Relaxed surfaces of AlSi11Ti4Fe16 (I4/mmm)

Miller indices refer to the conventional cell with roughly a = 7.9 Å, c = 11.1 Å. A slab's termination, or an adsorbate's site, needn't be the most stable one. Unless it was free, the lattice is the bulk crystal's, which may come from another functional.

A (100) slab (3 Al, 48 Fe, 33 Si and 12 Ti atoms), relaxed in r2SCAN with the first 32 atoms held:
96
Lattice="7.8651 0 0 0 11.13 0 0 0 24.5686" pbc="T T F"
Si 1.954 0 11.307
Si 5.911 0 11.307
Fe 3.933 1.333 11.326
Ti 1.966 2.782 11.32
Ti 5.899 2.782 11.32
Fe 0 4.232 11.314
Fe 3.933 4.21 11.283
Si 1.979 5.565 11.332
Si 5.886 5.565 11.332
Fe 0 6.898 11.314
Fe 3.933 6.92 11.283
Ti 1.966 8.347 11.32
Ti 5.899 8.347 11.32
Fe 3.933 9.797 11.326
Fe 0 1.355 11.357
Fe 0 9.775 11.357
Si 0 0 13.286
Si 3.933 0 13.286
Fe 1.972 1.333 13.286
Fe 5.893 1.333 13.286
Si 0 2.782 13.286
Si 3.933 2.802 13.286
Fe 1.929 4.21 13.286
Fe 5.936 4.21 13.286
Si 0 5.565 13.286
Al 3.933 5.565 13.286
Fe 1.929 6.92 13.286
Fe 5.936 6.92 13.286
Si 0 8.347 13.286
Si 3.933 8.328 13.286
Fe 1.972 9.797 13.286
Fe 5.893 9.797 13.286
Si 1.912 0 7.315
Si 5.953 0 7.315
Ti 1.993 2.796 7.28
Ti 5.872 2.796 7.28
Si 1.943 5.565 7.279
Si 5.922 5.565 7.279
Ti 1.993 8.334 7.28
Ti 5.872 8.334 7.28
Fe 3.933 1.241 7.512
Fe 0 1.338 7.45
Fe 0 4.277 7.516
Fe 3.933 4.319 7.515
Fe 3.933 6.811 7.515
Fe 0 6.853 7.516
Fe 0 9.792 7.45
Fe 3.933 9.889 7.512
Fe 2.002 1.378 9.34
Fe 5.863 1.378 9.34
Si 0 2.761 9.318
Si 3.933 2.789 9.314
Fe 1.965 4.214 9.346
Fe 5.9 4.214 9.346
Fe 1.965 6.916 9.346
Fe 5.9 6.916 9.346
Si 3.933 8.341 9.314
Si 0 8.369 9.318
Fe 2.002 9.752 9.34
Fe 5.863 9.752 9.34
Al 0 0 9.395
Si 3.933 0 9.438
Si 0 5.565 9.418
Si 3.933 5.565 9.428
Fe 0 1.336 15.219
Fe 3.933 1.333 15.221
Fe 0 4.235 15.231
Fe 0 6.895 15.231
Fe 0 9.794 15.219
Fe 3.933 9.797 15.221
Si 1.959 0 15.308
Si 5.906 0 15.308
Ti 1.964 2.779 15.271
Ti 5.901 2.779 15.271
Fe 3.933 4.215 15.264
Si 1.981 5.565 15.255
Si 5.884 5.565 15.255
Fe 3.933 6.915 15.264
Ti 1.964 8.351 15.271
Ti 5.901 8.351 15.271
Si 3.933 0 17.224
Fe 2.027 1.388 17.216
Fe 5.838 1.388 17.216
Si 0 2.767 17.164
Si 3.933 2.814 17.161
Fe 1.959 4.228 17.198
Fe 5.906 4.228 17.198
Si 0 5.565 17.238
Fe 1.959 6.902 17.198
Fe 5.906 6.902 17.198
Si 3.933 8.316 17.161
Si 0 8.363 17.164
Fe 2.027 9.742 17.216
Fe 5.838 9.742 17.216
Si 3.933 5.565 17.261
Al 0 0 17.384

A (112) slab (3 Al, 48 Fe, 33 Si and 12 Ti atoms), relaxed in r2SCAN with the first 32 atoms held:
96
Lattice="7.8676 0 0 0 11.1229 0 0 0 24.6232" pbc="T T F"
Si 1.958 0 11.341
Si 5.919 0 11.342
Fe 0.048 1.417 11.335
Fe 3.899 1.386 11.284
Si 1.971 2.781 11.328
Ti 5.904 2.781 11.328
Fe 3.893 4.145 11.321
Si 1.983 5.561 11.316
Si 5.89 5.561 11.314
Fe 3.893 6.978 11.321
Si 1.971 8.342 11.328
Ti 5.904 8.342 11.328
Fe 0.048 9.706 11.335
Fe 3.899 9.737 11.284
Fe 0.042 4.175 11.373
Fe 0.042 6.948 11.373
Al 0.005 0 13.295
Ti 3.939 0 13.295
Fe 1.965 1.417 13.251
Fe 5.913 1.417 13.339
Si 0.005 2.763 13.295
Si 3.939 2.781 13.295
Fe 1.928 4.175 13.257
Fe 5.95 4.175 13.333
Si 0.005 5.561 13.295
Ti 3.939 5.561 13.295
Fe 1.928 6.948 13.257
Fe 5.95 6.948 13.333
Si 3.939 8.342 13.295
Si 0.005 8.36 13.295
Fe 1.965 9.706 13.251
Fe 5.913 9.706 13.339
Ti 2 2.766 7.297
Ti 2 8.357 7.297
Si 1.934 0 7.36
Si 5.938 0 7.395
Fe 7.825 1.39 7.426
Si 5.87 2.741 7.398
Fe 3.996 4.195 7.424
Fe 7.812 4.159 7.419
Si 1.964 5.561 7.382
Si 5.911 5.561 7.44
Fe 3.996 6.928 7.424
Fe 7.812 6.964 7.419
Si 5.87 8.382 7.398
Fe 7.825 9.733 7.426
Fe 3.978 1.303 7.5
Fe 3.978 9.819 7.5
Si 3.949 2.8 9.316
Si 7.865 2.776 9.335
Ti 0.005 5.561 9.349
Si 3.949 8.323 9.316
Si 7.865 8.347 9.335
Ti 0.006 0 9.351
Si 3.94 0 9.398
Fe 2.016 1.407 9.386
Fe 5.86 1.385 9.369
Fe 1.984 4.126 9.379
Fe 5.892 4.141 9.359
Al 3.937 5.561 9.369
Fe 1.984 6.997 9.379
Fe 5.892 6.982 9.359
Fe 2.016 9.716 9.386
Fe 5.86 9.738 9.369
Si 5.898 2.78 15.217
Fe 7.827 4.192 15.23
Fe 7.827 6.931 15.23
Si 5.898 8.343 15.217
Si 1.959 0 15.267
Si 5.908 0 15.289
Fe 3.98 1.388 15.261
Fe 7.824 1.396 15.278
Ti 1.971 2.787 15.27
Fe 3.986 4.16 15.251
Si 1.987 5.561 15.311
Si 5.882 5.561 15.34
Fe 3.986 6.963 15.251
Ti 1.971 8.336 15.27
Fe 3.98 9.735 15.261
Fe 7.824 9.727 15.278
Fe 5.853 1.469 17.133
Fe 5.918 4.019 17.123
Fe 5.918 7.104 17.123
Fe 5.853 9.654 17.133
Si 3.987 0 17.215
Fe 2.024 1.369 17.196
Si 3.886 2.81 17.226
Fe 1.965 4.155 17.201
Fe 1.965 6.968 17.201
Si 3.886 8.313 17.226
Fe 2.024 9.753 17.196
Ti 7.826 0 17.33
Si 0.058 2.763 17.27
Ti 7.817 5.561 17.332
Si 0.058 8.36 17.27
Al 4.003 5.561 17.369

A (101) slab (2 Al, 32 Fe, 22 Si and 8 Ti atoms), relaxed in r2SCAN with the first 20 atoms held:
64
Lattice="7.8676 0 0 -3.9363 6.8121 0 0 0 27.5221" pbc="T T F"
Fe -1.971 3.451 12.113
Fe -0.043 6.792 12.113
Fe 1.976 3.4 12.185
Fe -3.894 6.788 12.172
Si 1.983 1.14 12.926
Si 5.89 1.141 12.925
Si 0.003 4.539 12.936
Si 3.936 4.524 12.926
Fe 3.893 2.294 13.749
Fe -2.009 5.7 13.711
Fe 0.042 2.239 13.773
Fe 2.014 5.655 13.773
Ti -1.963 3.403 14.542
Si 1.971 3.403 14.542
Si -3.931 6.809 14.542
Ti 0.003 6.809 14.542
Fe 1.928 1.151 15.311
Fe 0.048 4.513 15.336
Fe 3.899 4.567 15.311
Fe 5.95 1.107 15.374
Fe -1.781 3.295 7.608
Fe 0.187 6.706 7.608
Si 6.056 1.046 8.039
Ti 1.937 1.146 8.096
Si 0.124 4.469 8.075
Ti 3.908 4.562 8.096
Fe 3.973 2.248 8.88
Fe -0.036 2.294 8.938
Fe -1.928 5.653 8.938
Fe 1.927 5.696 8.938
Si 1.985 3.395 9.69
Si -3.933 6.81 9.675
Si 3.912 0.032 9.796
Si 5.861 3.409 9.796
Fe 1.967 1.093 10.498
Fe 5.906 1.132 10.503
Fe -0.032 4.559 10.52
Fe 3.969 4.562 10.498
Ti 0.01 2.265 11.335
Al 3.93 2.272 11.324
Si -1.969 5.677 11.327
Ti 1.975 5.67 11.335
Si 0.016 2.276 16.169
Si 3.922 2.277 16.156
Si -1.958 5.671 16.171
Si 1.969 5.659 16.169
Fe 7.857 0.006 16.887
Fe 1.969 3.404 16.879
Fe 3.978 0.027 16.955
Fe 5.898 3.355 16.955
Si 5.953 1.105 17.628
Al 0.003 4.539 17.7
Ti 1.978 1.149 17.885
Ti 3.926 4.524 17.885
Fe 4.046 2.205 18.608
Fe -0.062 2.266 18.553
Fe -1.954 5.668 18.57
Fe 1.938 5.732 18.553
Si 7.816 0.03 19.238
Si 1.895 3.447 19.229
Si -1.943 3.515 19.393
Si -0.084 6.736 19.393
Fe 5.755 1.219 19.806
Fe 0.001 4.54 20.013

A (301) slab (4 Al, 64 Fe, 44 Si and 16 Ti atoms), relaxed in r2SCAN with the first 50 atoms held:
128
Lattice="7.8651 0 0 -3.9325 17.1519 0 0 0 24.9074" pbc="T T F"
Fe 3.933 9.084 10.546
Fe 0 9.055 10.571
Si 0 1.807 10.845
Si 3.933 1.826 10.85
Si -1.954 10.386 10.833
Si 1.954 10.386 10.833
Fe 1.929 3.196 11.173
Fe 5.936 3.196 11.173
Fe 0 11.693 11.192
Fe 3.933 11.679 11.157
Si 0 4.515 11.483
Al 3.933 4.515 11.483
Ti -1.966 13.091 11.483
Ti 1.966 13.091 11.483
Fe 1.929 5.834 11.794
Fe 5.936 5.834 11.794
Fe 0 14.504 11.81
Fe 3.933 14.489 11.774
Si 0 7.223 12.121
Si 3.933 7.204 12.117
Si -1.979 15.797 12.134
Si 1.979 15.797 12.134
Fe 0 17.098 12.421
Fe 3.933 17.127 12.396
Fe -1.972 8.635 12.454
Fe 1.972 8.635 12.454
Ti 1.966 1.356 12.759
Ti 5.899 1.356 12.759
Si 0 9.932 12.759
Si 3.933 9.932 12.759
Fe 3.933 2.737 13.123
Fe 0 2.766 13.098
Fe -1.972 11.229 13.065
Fe 1.972 11.229 13.065
Si 1.979 4.067 13.385
Si 5.886 4.067 13.385
Si 0 12.64 13.397
Si 3.933 12.66 13.402
Fe 0 5.36 13.709
Fe 3.933 5.375 13.744
Fe -1.929 14.03 13.725
Fe 1.929 14.03 13.725
Ti 1.966 6.773 14.035
Ti 5.899 6.773 14.035
Si 0 15.349 14.035
Al 3.933 15.349 14.035
Fe 0 8.171 14.326
Fe -1.929 16.668 14.346
Fe 1.929 16.668 14.346
Fe 3.933 8.185 14.362
Fe 1.958 4.583 7.505
Si -0.206 5.356 7.705
Si 4.134 5.363 7.68
Ti -1.961 14.087 7.707
Ti 1.962 14.087 7.705
Fe 1.958 6.749 8.043
Fe 5.904 6.827 7.987
Si 1.962 16.744 8.122
Fe 0.002 15.458 8.211
Fe 3.93 15.468 8.202
Si -1.963 16.741 8.15
Si 0.021 8.195 8.349
Si 3.911 8.156 8.333
Fe -2.019 9.535 8.633
Fe 2.015 9.546 8.647
Fe -0.009 0.714 8.715
Fe 3.941 0.723 8.72
Al -0.005 10.937 8.677
Ti 1.957 2.24 8.813
Ti 5.905 2.258 8.802
Si 3.937 10.895 8.854
Fe 3.922 3.638 9.239
Fe -2.01 12.159 9.232
Fe 2.01 12.158 9.23
Fe 0.007 3.669 9.305
Si 5.88 4.951 9.518
Si 0.001 13.479 9.536
Si 3.932 13.506 9.535
Si 1.985 4.961 9.663
Fe -0.008 6.285 9.894
Fe 3.94 6.31 9.864
Fe -1.963 14.914 9.9
Fe 1.963 14.917 9.899
Ti 1.967 7.702 10.196
Ti 5.898 7.698 10.192
Si -0.002 16.241 10.317
Si 3.934 16.24 10.308
Fe 1.968 0.409 10.525
Fe 5.896 0.417 10.514
Si 0.002 0.861 14.701
Si 3.93 0.886 14.711
Si -1.958 9.452 14.719
Si 1.958 9.464 14.721
Fe 0.008 10.77 14.93
Fe 3.923 10.772 14.934
Fe 1.964 2.279 14.994
Fe 5.901 2.277 14.995
Si 0 3.617 15.231
Si 3.932 3.619 15.238
Ti -1.963 12.171 15.297
Ti 1.959 12.226 15.425
Fe 1.96 4.931 15.63
Fe 5.904 4.931 15.633
Fe -0.01 13.636 15.652
Fe 3.933 13.602 15.679
Si -0.001 6.303 15.924
Si 3.932 6.257 15.92
Si -2 14.868 16.038
Si 1.994 14.888 15.985
Fe -0.006 16.133 16.144
Fe 3.935 16.188 16.203
Fe 5.837 7.649 16.263
Fe 2.022 7.652 16.264
Si 3.943 9.007 16.582
Ti 1.977 0.442 16.679
Ti 5.888 0.435 16.671
Al -0.014 8.968 16.717
Fe 0.001 1.93 16.789
Fe 3.931 1.942 16.797
Fe 2.021 10.319 16.876
Fe -2.031 10.351 16.879
Si -0.007 11.692 17.11
Si 3.924 11.749 17.114
Si 1.956 3.152 17.237
Si 5.909 3.151 17.24
Fe -0.001 4.398 17.329
Fe 3.933 4.371 17.341
Fe -1.957 12.923 17.411
